Relaxed crystal structures

Cd2TeSe (Cmmm), relaxed in r2SCAN+rVV10:
{"group": "Cmmm", "cell": {"a": 11.144, "b": 10.51, "c": 4.518}, "sites": [["Te", "4g", 0.1873, 0, 0], ["Cd", "4i", 0, 0.186, 0], ["Cd", "4h", 0.3332, 0, 0.5], ["Se", "4j", 0, 0.3166, 0.5]]}

Cd19Te15Se4 (P3), relaxed in r2SCAN+rVV10:
{"group": "P3", "cell": {"a": 16.382, "c": 11.105}, "sites": [["Cd", "3d", 0.2193, 0.9207, 0.0045], ["Cd", "3d", 0.773, 0.0685, -0.0101], ["Cd", "3d", 0.5449, 0.1627, -0.0046], ["Cd", "3d", 0.4604, 0.8466, 0.008], ["Cd", "3d", 0.219, 0.0538, 0.3658], ["Cd", "3d", 0.6472, 0.894, 0.3423], ["Cd", "3d", 0.4041, 0.9709, 0.3287], ["Cd", "3d", 0.4861, 0.2867, 0.3365], ["Cd", "1b", "1/3", "2/3", 0.3548], ["Cd", "3d", 0.8248, 0.9491, 0.6844], ["Cd", "3d", 0.3422, 0.0948, 0.6727], ["Cd", "3d", 0.5873, 0.0268, 0.6674], ["Cd", "3d", 0.5061, 0.7162, 0.6715], ["Cd", "1c", "2/3", "1/3", 0.6749], ["Se", "3d", 0.2303, 0.9212, 0.2516], ["Te", "3d", 0.7734, 0.0748, 0.2505], ["Te", "3d", 0.5351, 0.1544, 0.2493], ["Te", "3d", 0.4645, 0.8447, 0.2611], ["Se", "3d", 0.1706, 0.0481, 0.5896], ["Te", "3d", 0.6442, 0.8976, 0.593], ["Te", "3d", 0.4047, 0.973, 0.583], ["Te", "3d", 0.4831, 0.2759, 0.5893], ["Se", "1b", "1/3", "2/3", 0.5945], ["Te", "3d", 0.8465, 0.9546, 0.9329], ["Te", "3d", 0.3583, 0.1016, 0.9232], ["Te", "3d", 0.591, 0.0269, 0.921], ["Te", "3d", 0.5157, 0.72, 0.9249], ["Se", "1c", "2/3", "1/3", 0.9149]]}

Cd5Te4Se (I-4), relaxed in r2SCAN+rVV10:
{"group": "I-4", "cell": {"a": 20.344, "c": 12.888}, "sites": [["Cd", "2c", 0, 0.5, 0.25], ["Cd", "2b", 0, 0, 0.5], ["Cd", "4f", 0, 0.5, 0.9988], ["Cd", "8g", 0.193, 0.0959, 0.0048], ["Cd", "8g", 0.298, 0.8952, -0.0062], ["Cd", "8g", 0.4011, 0.2008, -0.0027], ["Cd", "8g", 0.2974, 0.3939, 0.0061], ["Cd", "8g", 0.1545, 0.4434, 0.2451], ["Cd", "8g", 0.0511, 0.1424, 0.2444], ["Cd", "8g", 0.2509, 0.2542, 0.2436], ["Cd", "8g", 0.3508, 0.0517, 0.2482], ["Cd", "8g", 0.1498, 0.9587, 0.2463], ["Te", "8g", 0.0879, 0.0432, 0.1105], ["Te", "8g", 0.199, 0.8509, 0.1273], ["Te", "8g", 0.0002, 0.2511, 0.1283], ["Te", "8g", 0.2995, 0.1501, 0.119], ["Te", "8g", 0.3984, 0.9496, 0.1204], ["Se", "8g", 0.1991, 0.3489, 0.1248], ["Se", "8g", 0.0978, 0.5468, 0.1327], ["Te", "8g", 0.5038, 0.2478, 0.1202], ["Te", "8g", 0.3994, 0.447, 0.1255], ["Te", "8g", 0.2984, 0.6502, 0.131]]}
